Relaxed point defects in TaNb8 (I4/mmm)

Each is one defect in a periodic cell, named by the atoms that it adds and removes. Nearby atoms may have rearranged, and its site needn't be the most stable one. Unless it was free, the lattice is the bulk crystal's, which may come from another functional.

Cu in place of one Ta atom (CuNb48Ta5), relaxed in r2SCAN:
54
Lattice="0 0 9.9084 0 -9.9156 0 9.9156 0 0" pbc="T T T"
Nb 0 -6.631 0
Nb 3.295 -6.62 0
Nb 6.62 -6.62 0
Nb 0 -3.284 0
Nb 3.295 -3.295 0
Nb 6.62 -3.295 0
Cu 0 0 0
Nb 3.284 0 0
Nb 6.631 0 0
Nb 1.645 -8.27 1.641
Nb 4.958 -8.258 1.647
Nb 8.27 -8.27 1.641
Nb 1.658 -4.958 1.647
Ta 4.958 -4.958 1.641
Nb 8.258 -4.958 1.647
Nb 4.958 -1.658 1.647
Nb 1.645 -1.645 1.641
Nb 8.27 -1.645 1.641
Nb 0 -6.624 3.292
Nb 3.302 -6.614 3.304
Nb 6.614 -6.614 3.304
Nb 0 -3.291 3.292
Nb 3.302 -3.302 3.304
Nb 6.614 -3.302 3.304
Ta 0 0 3.305
Nb 3.291 0 3.292
Nb 6.624 0 3.292
Nb 1.653 -8.262 4.954
Nb 4.958 -8.269 4.954
Nb 8.262 -8.262 4.954
Nb 1.646 -4.958 4.954
Ta 4.958 -4.958 4.954
Nb 8.269 -4.958 4.954
Nb 1.653 -1.653 4.954
Nb 8.262 -1.653 4.954
Nb 4.958 -1.646 4.954
Nb 0 -6.624 6.616
Nb 3.302 -6.614 6.605
Nb 6.614 -6.614 6.605
Nb 0 -3.291 6.616
Nb 3.302 -3.302 6.605
Nb 6.614 -3.302 6.605
Ta 0 0 6.604
Nb 3.291 0 6.616
Nb 6.624 0 6.616
Nb 1.645 -8.27 8.267
Nb 4.958 -8.258 8.261
Nb 8.27 -8.27 8.267
Nb 1.658 -4.958 8.261
Ta 4.958 -4.958 8.267
Nb 8.258 -4.958 8.261
Nb 4.958 -1.658 8.261
Nb 1.645 -1.645 8.267
Nb 8.27 -1.645 8.267

Cu in place of one Nb atom (CuNb47Ta6), relaxed in r2SCAN:
54
Lattice="0 0 9.9084 0 -9.9156 0 9.9156 0 0" pbc="T T T"
Ta 0.014 -9.902 0
Nb 3.307 -9.872 0
Nb 6.617 -9.911 0
Nb 0.044 -6.609 0
Cu 3.332 -6.583 0
Nb 6.584 -6.617 0
Nb 0.005 -3.298 0
Nb 3.298 -3.332 0
Nb 6.604 -3.312 0
Nb 8.266 -8.254 1.645
Nb 1.668 -8.248 1.645
Nb 8.258 -4.968 1.644
Nb 4.948 -1.658 1.644
Nb 8.259 -1.657 1.643
Nb 1.661 -1.65 1.645
Nb 4.964 -8.258 1.651
Nb 1.658 -4.952 1.651
Ta 4.959 -4.956 1.654
Nb 3.298 -9.909 3.298
Nb 0.006 -6.617 3.298
Nb 3.303 -6.612 3.266
Nb 6.608 -6.621 3.297
Nb 3.295 -3.307 3.297
Nb 6.602 -3.313 3.303
Nb 9.904 -3.297 3.305
Nb 6.618 -0.011 3.305
Ta 9.914 -0.001 3.302
Nb 1.663 -8.253 4.954
Nb 4.951 -8.257 4.954
Nb 8.262 -8.26 4.954
Nb 1.659 -4.964 4.954
Ta 4.94 -4.975 4.954
Nb 8.249 -4.973 4.954
Nb 1.655 -1.653 4.954
Nb 4.942 -1.666 4.954
Nb 8.255 -1.661 4.954
Nb 3.298 -9.909 6.611
Nb 0.006 -6.617 6.611
Nb 3.303 -6.612 6.643
Nb 6.608 -6.621 6.612
Nb 3.295 -3.307 6.612
Nb 6.602 -3.313 6.606
Nb 9.904 -3.297 6.603
Nb 6.618 -0.011 6.603
Ta 9.914 -0.001 6.606
Nb 4.964 -8.258 8.257
Nb 8.266 -8.254 8.264
Nb 1.668 -8.248 8.264
Nb 1.658 -4.952 8.257
Ta 4.959 -4.956 8.254
Nb 8.258 -4.968 8.265
Nb 4.948 -1.658 8.265
Nb 8.259 -1.657 8.266
Nb 1.661 -1.65 8.264

Au in place of one Ta atom (AuNb48Ta5), relaxed in r2SCAN:
54
Lattice="0 0 9.9084 0 -9.9156 0 9.9156 0 0" pbc="T T T"
Nb 0 -6.626 0
Nb 3.297 -6.619 0
Nb 6.619 -6.619 0
Nb 0 -3.289 0
Nb 3.297 -3.297 0
Nb 6.619 -3.297 0
Au 0 0 0
Nb 3.289 0 0
Nb 6.626 0 0
Nb 4.958 -8.263 1.644
Nb 1.652 -4.958 1.644
Ta 4.958 -4.958 1.636
Nb 8.263 -4.958 1.644
Nb 4.958 -1.652 1.644
Nb 1.676 -8.239 1.671
Nb 8.239 -8.239 1.671
Nb 1.676 -1.676 1.671
Nb 8.239 -1.676 1.671
Nb 0 -6.621 3.296
Nb 3.305 -6.611 3.306
Nb 6.611 -6.611 3.306
Nb 0 -3.294 3.296
Nb 3.305 -3.305 3.306
Nb 6.611 -3.305 3.306
Ta 0 0 3.299
Nb 3.294 0 3.296
Nb 6.621 0 3.296
Nb 1.648 -8.268 4.954
Nb 4.958 -8.27 4.954
Nb 8.268 -8.268 4.954
Nb 1.645 -4.958 4.954
Ta 4.958 -4.958 4.954
Nb 8.27 -4.958 4.954
Nb 1.648 -1.648 4.954
Nb 4.958 -1.645 4.954
Nb 8.268 -1.648 4.954
Nb 0 -6.621 6.612
Nb 3.305 -6.611 6.603
Nb 6.611 -6.611 6.603
Nb 0 -3.294 6.612
Nb 3.305 -3.305 6.603
Nb 6.611 -3.305 6.603
Ta 0 0 6.609
Nb 3.294 0 6.612
Nb 6.621 0 6.612
Nb 1.676 -8.239 8.238
Nb 8.239 -8.239 8.238
Nb 1.676 -1.676 8.238
Nb 8.239 -1.676 8.238
Nb 4.958 -8.263 8.265
Nb 1.652 -4.958 8.265
Ta 4.958 -4.958 8.272
Nb 8.263 -4.958 8.265
Nb 4.958 -1.652 8.265

Au in place of one Nb atom (AuNb47Ta6), relaxed in r2SCAN:
54
Lattice="0 0 9.9084 0 -9.9156 0 9.9156 0 0" pbc="T T T"
Ta 0.008 -9.907 0
Nb 3.303 -9.882 0
Nb 6.619 -9.914 0
Nb 0.034 -6.612 0
Au 3.323 -6.593 0
Nb 6.589 -6.616 0
Nb 0.002 -3.296 0
Nb 3.299 -3.326 0
Nb 6.607 -3.309 0
Nb 8.266 -8.25 1.641
Nb 8.256 -4.97 1.64
Nb 4.946 -1.66 1.64
Nb 8.259 -1.657 1.643
Nb 1.666 -1.65 1.641
Nb 1.643 -8.272 1.67
Nb 4.988 -8.285 1.676
Nb 1.63 -4.927 1.676
Ta 4.981 -4.935 1.68
Nb 3.298 -9.912 3.301
Nb 0.003 -6.618 3.301
Nb 3.302 -6.613 3.274
Nb 6.611 -6.619 3.3
Nb 3.297 -3.305 3.3
Nb 6.608 -3.307 3.306
Nb 9.905 -3.295 3.307
Nb 6.621 -0.01 3.307
Ta 9.913 -0.003 3.304
Nb 1.665 -8.251 4.954
Nb 8.26 -8.258 4.954
Nb 4.948 -8.249 4.954
Nb 1.667 -4.968 4.954
Ta 4.941 -4.974 4.954
Nb 8.253 -4.971 4.954
Nb 1.658 -1.656 4.954
Nb 4.944 -1.663 4.954
Nb 8.257 -1.658 4.954
Nb 3.298 -9.912 6.608
Nb 0.003 -6.618 6.608
Nb 3.302 -6.613 6.634
Nb 6.611 -6.619 6.609
Nb 3.297 -3.305 6.609
Nb 6.608 -3.307 6.602
Nb 9.905 -3.295 6.602
Nb 6.621 -0.01 6.602
Ta 9.913 -0.003 6.604
Nb 1.643 -8.272 8.239
Nb 4.988 -8.285 8.233
Nb 1.63 -4.927 8.233
Ta 4.981 -4.935 8.228
Nb 8.266 -8.25 8.267
Nb 8.256 -4.97 8.268
Nb 4.946 -1.66 8.268
Nb 8.259 -1.657 8.266
Nb 1.666 -1.65 8.267

Mo in place of one Ta atom (MoNb48Ta5), relaxed in r2SCAN:
54
Lattice="0 0 9.9084 0 -9.9156 0 9.9156 0 0" pbc="T T T"
Nb 0 -6.595 0
Nb 3.299 -6.616 0
Nb 6.616 -6.616 0
Nb 0 -3.32 0
Nb 3.299 -3.299 0
Nb 6.616 -3.299 0
Mo 0 0 0
Nb 3.32 0 0
Nb 6.595 0 0
Nb 1.623 -8.292 1.62
Nb 8.292 -8.292 1.62
Nb 1.623 -1.623 1.62
Nb 8.292 -1.623 1.62
Nb 4.958 -8.252 1.656
Nb 1.664 -4.958 1.656
Ta 4.958 -4.958 1.655
Nb 8.252 -4.958 1.656
Nb 4.958 -1.664 1.656
Nb 0 -6.622 3.298
Nb 3.299 -6.617 3.299
Nb 6.617 -6.617 3.299
Nb 0 -3.294 3.298
Nb 3.299 -3.299 3.299
Nb 6.617 -3.299 3.299
Ta 0 0 3.334
Nb 3.294 0 3.298
Nb 6.622 0 3.298
Nb 1.661 -8.254 4.954
Nb 4.958 -8.253 4.954
Nb 8.254 -8.254 4.954
Nb 1.663 -4.958 4.954
Ta 4.958 -4.958 4.954
Nb 8.253 -4.958 4.954
Nb 1.661 -1.661 4.954
Nb 4.958 -1.663 4.954
Nb 8.254 -1.661 4.954
Nb 0 -6.622 6.61
Nb 3.299 -6.617 6.609
Nb 6.617 -6.617 6.609
Nb 0 -3.294 6.61
Nb 3.299 -3.299 6.609
Nb 6.617 -3.299 6.609
Ta 0 0 6.575
Nb 3.294 0 6.61
Nb 6.622 0 6.61
Nb 1.623 -8.292 8.288
Nb 4.958 -8.252 8.252
Nb 8.292 -8.292 8.288
Nb 1.664 -4.958 8.252
Ta 4.958 -4.958 8.253
Nb 8.252 -4.958 8.252
Nb 4.958 -1.664 8.252
Nb 1.623 -1.623 8.288
Nb 8.292 -1.623 8.288

Mo in place of one Nb atom (MoNb47Ta6), relaxed in r2SCAN:
54
Lattice="0 0 9.9084 0 -9.9156 0 9.9156 0 0" pbc="T T T"
Ta 0.004 -9.911 0
Nb 6.617 -9.913 0
Mo 3.309 -6.606 0
Nb 6.625 -6.615 0
Nb 9.91 -6.612 0
Nb 0.002 -3.299 0
Nb 3.301 -3.291 0
Nb 6.609 -3.306 0
Nb 3.304 -0.006 0
Nb 1.684 -8.231 1.623
Nb 4.934 -8.231 1.625
Nb 1.685 -4.982 1.625
Ta 4.925 -4.99 1.617
Nb 8.263 -8.261 1.654
Nb 8.258 -4.955 1.653
Nb 1.655 -1.652 1.654
Nb 4.96 -1.658 1.653
Nb 8.261 -1.655 1.656
Ta 0.005 -9.911 3.298
Nb 3.3 -9.915 3.301
Nb 0.001 -6.616 3.301
Nb 3.301 -6.615 3.311
Nb 6.609 -6.615 3.3
Nb 0 -3.3 3.3
Nb 3.301 -3.306 3.3
Nb 6.606 -3.31 3.297
Nb 6.615 0 3.3
Nb 1.655 -8.261 4.954
Nb 4.961 -8.262 4.954
Nb 8.26 -8.266 4.954
Nb 1.653 -4.955 4.954
Ta 4.956 -4.96 4.954
Nb 8.252 -4.954 4.954
Nb 1.649 -1.655 4.954
Nb 4.962 -1.663 4.954
Nb 8.26 -1.655 4.954
Ta 0.005 -9.911 6.61
Nb 3.3 -9.915 6.607
Nb 0.001 -6.616 6.607
Nb 3.301 -6.615 6.597
Nb 6.609 -6.615 6.609
Nb 0 -3.3 6.608
Nb 3.301 -3.306 6.609
Nb 6.606 -3.31 6.611
Nb 6.615 0 6.608
Nb 8.263 -8.261 8.255
Nb 1.684 -8.231 8.285
Nb 4.934 -8.231 8.283
Nb 1.685 -4.982 8.283
Ta 4.925 -4.99 8.292
Nb 8.258 -4.955 8.255
Nb 1.655 -1.652 8.255
Nb 4.96 -1.658 8.255
Nb 8.261 -1.655 8.253

Pd in place of one Ta atom (Nb48PdTa5), relaxed in r2SCAN:
54
Lattice="0 0 9.9084 0 -9.9156 0 9.9156 0 0" pbc="T T T"
Nb 0 -6.623 0
Nb 3.295 -6.62 0
Nb 6.62 -6.62 0
Nb 0 -3.293 0
Nb 3.295 -3.295 0
Nb 6.62 -3.295 0
Pd 0 0 0
Nb 3.293 0 0
Nb 6.623 0 0
Nb 4.958 -8.261 1.647
Nb 1.655 -4.958 1.647
Ta 4.958 -4.958 1.644
Nb 8.261 -4.958 1.647
Nb 4.958 -1.655 1.647
Nb 1.658 -8.258 1.652
Nb 8.258 -8.258 1.652
Nb 1.658 -1.658 1.652
Nb 8.258 -1.658 1.652
Nb 0 -6.625 3.293
Nb 3.301 -6.615 3.302
Nb 6.615 -6.615 3.302
Nb 0 -3.29 3.293
Nb 3.301 -3.301 3.302
Nb 6.615 -3.301 3.302
Ta 0 0 3.307
Nb 3.29 0 3.293
Nb 6.625 0 3.293
Nb 1.65 -8.265 4.954
Nb 4.958 -8.264 4.954
Nb 8.265 -8.265 4.954
Nb 1.651 -4.958 4.954
Ta 4.958 -4.958 4.954
Nb 8.264 -4.958 4.954
Nb 1.65 -1.65 4.954
Nb 4.958 -1.651 4.954
Nb 8.265 -1.65 4.954
Nb 0 -6.625 6.615
Nb 3.301 -6.615 6.606
Nb 6.615 -6.615 6.606
Nb 0 -3.29 6.615
Nb 3.301 -3.301 6.606
Nb 6.615 -3.301 6.606
Ta 0 0 6.601
Nb 3.29 0 6.615
Nb 6.625 0 6.615
Nb 1.658 -8.258 8.256
Nb 4.958 -8.261 8.262
Nb 8.258 -8.258 8.256
Nb 1.655 -4.958 8.262
Ta 4.958 -4.958 8.265
Nb 8.261 -4.958 8.262
Nb 1.658 -1.658 8.256
Nb 4.958 -1.655 8.262
Nb 8.258 -1.658 8.256

Pd in place of one Nb atom (Nb47PdTa6), relaxed in r2SCAN:
54
Lattice="0 0 9.9084 0 -9.9156 0 9.9156 0 0" pbc="T T T"
Ta 0.012 -9.904 0
Nb 3.304 -9.886 0
Nb 6.616 -9.911 0
Nb 0.03 -6.611 0
Pd 3.327 -6.589 0
Nb 6.597 -6.617 0
Nb 0.004 -3.299 0
Nb 3.299 -3.319 0
Nb 6.604 -3.312 0
Nb 8.266 -8.253 1.644
Nb 8.256 -4.968 1.643
Nb 4.948 -1.659 1.643
Nb 8.259 -1.657 1.646
Nb 1.662 -1.649 1.644
Nb 1.66 -8.256 1.652
Nb 4.971 -8.267 1.658
Ta 4.961 -4.954 1.658
Nb 1.649 -4.945 1.658
Ta 0.003 -9.913 3.299
Nb 3.298 -9.909 3.298
Nb 0.006 -6.617 3.298
Nb 3.303 -6.613 3.279
Nb 6.608 -6.62 3.297
Nb 3.296 -3.307 3.297
Nb 6.602 -3.313 3.301
Nb 9.909 -3.299 3.302
Nb 6.617 -0.007 3.302
Nb 1.663 -8.253 4.954
Nb 4.95 -8.252 4.954
Nb 8.261 -8.262 4.954
Nb 1.663 -4.965 4.954
Ta 4.942 -4.973 4.954
Nb 8.252 -4.968 4.954
Nb 1.654 -1.654 4.954
Nb 4.947 -1.664 4.954
Nb 8.258 -1.658 4.954
Ta 0.003 -9.913 6.61
Nb 3.298 -9.909 6.61
Nb 0.006 -6.617 6.61
Nb 3.303 -6.613 6.629
Nb 6.608 -6.62 6.612
Nb 3.296 -3.307 6.612
Nb 6.602 -3.313 6.607
Nb 9.909 -3.299 6.606
Nb 6.617 -0.007 6.606
Nb 1.66 -8.256 8.256
Nb 4.971 -8.267 8.25
Nb 8.266 -8.253 8.265
Ta 4.961 -4.954 8.251
Nb 8.256 -4.968 8.265
Nb 1.649 -4.945 8.25
Nb 4.948 -1.659 8.265
Nb 8.259 -1.657 8.262
Nb 1.662 -1.649 8.265

Rh in place of one Ta atom (Nb48RhTa5), relaxed in r2SCAN:
54
Lattice="0 0 9.9084 0 -9.9156 0 9.9156 0 0" pbc="T T T"
Nb 0 -6.617 0
Nb 3.295 -6.62 0
Nb 6.62 -6.62 0
Nb 0 -3.299 0
Nb 3.295 -3.295 0
Nb 6.62 -3.295 0
Rh 0 0 0
Nb 3.299 0 0
Nb 6.617 0 0
Nb 1.636 -8.28 1.631
Nb 4.958 -8.259 1.649
Nb 8.28 -8.28 1.631
Nb 1.657 -4.958 1.649
Nb 8.259 -4.958 1.649
Nb 4.958 -1.657 1.649
Nb 1.636 -1.636 1.631
Nb 8.28 -1.636 1.631
Ta 4.958 -4.958 1.651
Nb 0 -6.626 3.293
Nb 3.297 -6.618 3.299
Nb 6.618 -6.618 3.299
Nb 0 -3.29 3.293
Nb 3.297 -3.297 3.299
Nb 6.618 -3.297 3.299
Ta 0 0 3.312
Nb 3.29 0 3.293
Nb 6.626 0 3.293
Nb 1.653 -8.263 4.954
Nb 4.958 -8.257 4.954
Nb 8.263 -8.263 4.954
Nb 1.658 -4.958 4.954
Ta 4.958 -4.958 4.954
Nb 8.257 -4.958 4.954
Nb 1.653 -1.653 4.954
Nb 4.958 -1.658 4.954
Nb 8.263 -1.653 4.954
Nb 0 -6.626 6.615
Nb 3.297 -6.618 6.61
Nb 6.618 -6.618 6.61
Nb 0 -3.29 6.615
Nb 3.297 -3.297 6.61
Nb 6.618 -3.297 6.61
Ta 0 0 6.596
Nb 3.29 0 6.615
Nb 6.626 0 6.615
Nb 1.636 -8.28 8.278
Nb 4.958 -8.259 8.26
Nb 8.28 -8.28 8.278
Nb 1.657 -4.958 8.26
Ta 4.958 -4.958 8.258
Nb 8.259 -4.958 8.26
Nb 4.958 -1.657 8.26
Nb 1.636 -1.636 8.278
Nb 8.28 -1.636 8.278

Rh in place of one Nb atom (Nb47RhTa6), relaxed in r2SCAN:
54
Lattice="0 0 9.9084 0 -9.9156 0 9.9156 0 0" pbc="T T T"
Ta 0.015 -9.901 0
Nb 3.309 -9.893 0
Nb 6.619 -9.912 0
Nb 0.023 -6.607 0
Rh 3.327 -6.588 0
Nb 6.607 -6.617 0
Nb 0.004 -3.297 0
Nb 3.298 -3.309 0
Nb 6.603 -3.313 0
Nb 8.268 -8.253 1.646
Nb 1.681 -8.234 1.633
Nb 4.951 -8.245 1.637
Nb 1.67 -4.964 1.637
Ta 4.934 -4.981 1.629
Nb 8.256 -4.963 1.645
Nb 4.952 -1.659 1.645
Nb 1.662 -1.648 1.646
Nb 8.261 -1.654 1.653
Ta 0.009 -9.907 3.295
Nb 3.301 -9.912 3.298
Nb 0.004 -6.615 3.298
Nb 3.3 -6.615 3.287
Nb 6.605 -6.621 3.296
Nb 3.295 -3.311 3.296
Nb 6.596 -3.319 3.296
Nb 9.911 -3.3 3.299
Nb 6.615 -0.004 3.299
Nb 1.662 -8.253 4.954
Nb 4.954 -8.259 4.954
Nb 8.261 -8.269 4.954
Nb 1.657 -4.962 4.954
Ta 4.941 -4.975 4.954
Nb 8.246 -4.961 4.954
Nb 1.647 -1.654 4.954
Nb 4.955 -1.669 4.954
Nb 8.259 -1.657 4.954
Ta 0.009 -9.907 6.614
Nb 3.301 -9.912 6.61
Nb 0.004 -6.615 6.61
Nb 3.3 -6.615 6.622
Nb 6.605 -6.621 6.613
Nb 3.295 -3.311 6.613
Nb 6.596 -3.319 6.612
Nb 9.911 -3.3 6.609
Nb 6.615 -0.004 6.609
Nb 8.268 -8.253 8.263
Nb 1.681 -8.234 8.276
Nb 4.951 -8.245 8.272
Nb 1.67 -4.964 8.272
Ta 4.934 -4.981 8.28
Nb 8.256 -4.963 8.263
Nb 4.952 -1.659 8.263
Nb 8.261 -1.654 8.256
Nb 1.662 -1.648 8.263

Ca in place of one Ta atom (CaNb48Ta5), relaxed in r2SCAN:
54
Lattice="0 0 9.9084 0 -9.9156 0 9.9156 0 0" pbc="T T T"
Nb 0 -6.567 0
Nb 3.297 -6.619 0
Nb 6.619 -6.619 0
Nb 0 -3.349 0
Nb 3.297 -3.297 0
Nb 6.619 -3.297 0
Ca 0 0 0
Nb 3.349 0 0
Nb 6.567 0 0
Ta 4.958 -4.958 1.615
Nb 4.958 -8.253 1.654
Nb 1.714 -8.201 1.716
Nb 8.201 -8.201 1.716
Nb 1.663 -4.958 1.654
Nb 8.253 -4.958 1.654
Nb 1.714 -1.714 1.716
Nb 4.958 -1.663 1.654
Nb 8.201 -1.714 1.716
Nb 0 -6.618 3.3
Nb 3.31 -6.606 3.308
Nb 6.606 -6.606 3.308
Nb 0 -3.298 3.3
Nb 3.31 -3.31 3.308
Nb 6.606 -3.31 3.308
Nb 3.298 0 3.3
Nb 6.618 0 3.3
Ta 0 0 3.36
Nb 1.661 -8.254 4.954
Nb 4.958 -8.289 4.954
Nb 8.254 -8.254 4.954
Nb 1.627 -4.958 4.954
Ta 4.958 -4.958 4.954
Nb 8.289 -4.958 4.954
Nb 1.661 -1.661 4.954
Nb 8.254 -1.661 4.954
Nb 4.958 -1.627 4.954
Ta 0 0 6.548
Nb 0 -6.618 6.609
Nb 3.31 -6.606 6.601
Nb 6.606 -6.606 6.601
Nb 0 -3.298 6.609
Nb 3.31 -3.31 6.601
Nb 6.606 -3.31 6.601
Nb 3.298 0 6.609
Nb 6.618 0 6.609
Nb 1.714 -8.201 8.192
Nb 8.201 -8.201 8.192
Nb 1.714 -1.714 8.192
Nb 8.201 -1.714 8.192
Nb 4.958 -8.253 8.254
Nb 1.663 -4.958 8.254
Ta 4.958 -4.958 8.294
Nb 8.253 -4.958 8.254
Nb 4.958 -1.663 8.254

Ca in place of one Nb atom (CaNb47Ta6), relaxed in r2SCAN:
54
Lattice="0 0 9.9084 0 -9.9156 0 9.9156 0 0" pbc="T T T"
Nb 0.005 -6.617 0
Nb 3.305 -6.582 0
Nb 6.618 -6.608 0
Nb 0.005 -3.299 0
Nb 3.305 -3.334 0
Nb 6.618 -3.307 0
Ca 3.333 0 0
Nb 6.656 0 0
Ta 9.889 0 0
Nb 8.262 -4.958 1.622
Nb 8.262 -8.261 1.652
Nb 1.592 -8.201 1.709
Nb 5.029 -8.169 1.723
Nb 1.659 -4.958 1.652
Ta 4.958 -4.958 1.654
Nb 1.592 -1.714 1.709
Nb 5.029 -1.746 1.723
Nb 8.262 -1.654 1.652
Nb 3.297 -6.614 3.301
Nb 6.62 -6.603 3.314
Nb 9.905 -6.608 3.31
Nb 3.297 -3.301 3.301
Nb 6.62 -3.312 3.314
Nb 9.905 -3.307 3.31
Nb 3.293 0 3.335
Nb 6.611 0 3.302
Ta 9.913 0 3.304
Nb 1.649 -8.261 4.954
Nb 4.949 -8.26 4.954
Nb 8.253 -8.289 4.954
Nb 1.687 -4.958 4.954
Ta 4.92 -4.958 4.954
Nb 8.251 -4.958 4.954
Nb 1.649 -1.655 4.954
Nb 4.949 -1.655 4.954
Nb 8.253 -1.626 4.954
Nb 3.297 -6.614 6.608
Nb 6.62 -6.603 6.594
Nb 9.905 -6.608 6.598
Nb 3.297 -3.301 6.608
Nb 6.62 -3.312 6.594
Nb 9.905 -3.307 6.598
Nb 3.293 0 6.574
Nb 6.611 0 6.607
Ta 9.913 0 6.605
Nb 1.592 -8.201 8.2
Nb 5.029 -8.169 8.185
Nb 1.592 -1.714 8.2
Nb 5.029 -1.746 8.185
Nb 8.262 -8.261 8.257
Nb 1.659 -4.958 8.257
Ta 4.958 -4.958 8.254
Nb 8.262 -4.958 8.287
Nb 8.262 -1.654 8.257
